Relaxed structures: Fm-3m ErSb(100) on I41md NbAs(001)

5 cells of ErSb(100) on 8 of NbAs(001), with [031] along [1-10]; the film is strained by +0.9% and +0.9% in the plane and +0.0% along its normal. The learned potential PET-MAD placed the film on the substrate, for up to three pairs of terminations. DFT then relaxed up to 6 Å on each side of the interface, with the rest of the substrate held and the rest of the film rigid, and the same atoms of each slab alone.

The interface (32 As, 20 Er, 32 Nb and 20 Sb atoms), relaxed in r2SCAN+rVV10:
104
Lattice="6.9071 6.9071 0 -6.9071 6.9071 0 0 0 34.56" pbc="T T F"
As -1.729 5.173 6.518
As 1.724 5.173 6.518
As -5.183 8.627 6.518
As -1.729 8.627 6.518
As 1.724 8.627 6.518
As 5.178 8.627 6.518
As -1.729 12.08 6.518
As 1.724 12.08 6.518
Nb 0 3.447 7.442
Nb -3.453 6.901 7.442
Nb 0 6.901 7.442
Nb 3.454 6.901 7.442
Nb -3.453 10.354 7.442
Nb 0 10.354 7.442
Nb 3.454 10.354 7.442
Nb 0 13.808 7.442
As 0.001 1.72 9.442
As -3.453 5.173 9.442
As 0.001 5.173 9.442
As 3.454 5.173 9.442
As -3.453 8.627 9.442
As 0.001 8.627 9.442
As 3.454 8.627 9.442
As 0.001 12.08 9.442
Nb -1.725 3.448 10.414
Nb 1.728 3.448 10.414
Nb -5.179 6.902 10.414
Nb -1.725 6.902 10.414
Nb 1.728 6.902 10.414
Nb 5.182 6.902 10.414
Nb -1.725 10.355 10.414
Nb 1.728 10.355 10.414
As -3.453 3.456 12.362
As -0.001 3.462 12.384
As -3.462 6.92 12.369
As 0.011 6.886 12.369
As 3.483 6.887 12.369
As 6.881 6.918 12.37
As -3.45 10.343 12.384
As 0.002 10.349 12.362
Nb 1.711 1.713 13.334
Nb -5.192 5.212 13.304
Nb -1.739 5.198 13.331
Nb 1.745 5.186 13.334
Nb -1.712 8.608 13.331
Nb 1.741 8.593 13.304
Nb -1.732 1.749 13.363
Nb -1.719 12.056 13.363
As 1.727 10.357 15.17
As 1.728 3.449 15.318
As -1.764 3.595 15.338
As -5.352 6.912 15.326
As -1.726 6.903 15.341
As 1.901 6.894 15.327
As 5.181 6.903 15.345
As -1.687 10.212 15.339
Nb -0.072 1.819 16.131
Nb 3.527 5.079 16.132
Nb 0.064 5.21 16.121
Nb -3.516 8.597 16.12
Nb -3.605 5.26 16.212
Nb 0.155 8.547 16.213
Nb 3.521 8.753 16.251
Nb -0.065 11.962 16.251
Sb 1.728 10.359 18.192
Er 1.727 3.451 18.412
Sb -1.266 1.789 18.643
Sb 4.722 5.117 18.643
Sb 0.099 6.446 18.624
Sb -3.552 7.365 18.625
Er -2.19 4.563 18.779
Er -1.264 9.249 18.777
Er -6.288 6.394 18.856
Er 2.836 7.416 18.856
Sb 1.728 3.453 21.615
Er -1.03 2.071 21.706
Er 4.486 4.835 21.706
Er 0.328 6.204 21.695
Er -3.779 7.61 21.695
Er 1.728 10.36 21.726
Sb -2.428 4.814 21.767
Sb 3.088 7.601 21.799
Sb -1.024 9 21.766
Sb 0.367 13.12 21.799
Sb -1.035 2.072 24.733
Sb 4.49 4.835 24.733
Sb 0.346 6.216 24.733
Sb -3.798 7.597 24.733
Sb 1.728 10.36 24.733
Er 1.73 3.451 24.812
Er -2.414 4.832 24.812
Er 3.111 7.595 24.812
Er -1.033 8.977 24.812
Er 0.348 13.121 24.812
Er -1.037 2.072 27.723
Er 4.489 4.835 27.723
Er 0.345 6.216 27.723
Er -3.799 7.597 27.723
Er 1.726 10.36 27.723
Sb 1.727 3.453 27.976
Sb -2.417 4.835 27.976
Sb 3.109 7.597 27.976
Sb -1.036 8.979 27.976
Sb 0.346 13.123 27.976

The strained slab of Fm-3m ErSb(100) alone (20 Er and 20 Sb atoms), relaxed in r2SCAN+rVV10:
40
Lattice="6.9071 6.9071 0 -6.9071 6.9071 0 0 0 23.04" pbc="T T F"
Sb -1.034 2.076 6.84
Sb 4.491 4.839 6.84
Sb 0.347 6.22 6.84
Sb -3.797 7.602 6.84
Sb 1.728 10.365 6.84
Er 1.728 3.457 7.088
Er -2.416 4.839 7.088
Er 3.11 7.602 7.088
Er -1.034 8.983 7.088
Er 0.347 13.127 7.088
Er -1.032 2.073 9.96
Er 4.493 4.836 9.96
Er 0.349 6.217 9.96
Er -3.795 7.599 9.96
Er 1.73 10.362 9.96
Sb 1.73 3.455 10.056
Sb -2.414 4.836 10.056
Sb 3.111 7.599 10.056
Sb -1.033 8.98 10.056
Sb 0.349 13.125 10.056
Sb -1.032 2.07 13.026
Sb 4.494 4.833 13.026
Sb 0.349 6.214 13.026
Sb -3.795 7.596 13.026
Sb 1.731 10.359 13.026
Er 1.733 3.45 13.105
Er -2.411 4.831 13.105
Er 3.114 7.594 13.105
Er -1.03 8.975 13.105
Er 0.352 13.119 13.105
Er -1.034 2.07 16.017
Er 4.492 4.833 16.017
Er 0.348 6.214 16.017
Er -3.796 7.596 16.017
Er 1.729 10.359 16.017
Sb 1.73 3.452 16.269
Sb -2.414 4.833 16.269
Sb 3.112 7.596 16.269
Sb -1.032 8.977 16.269
Sb 0.349 13.122 16.269
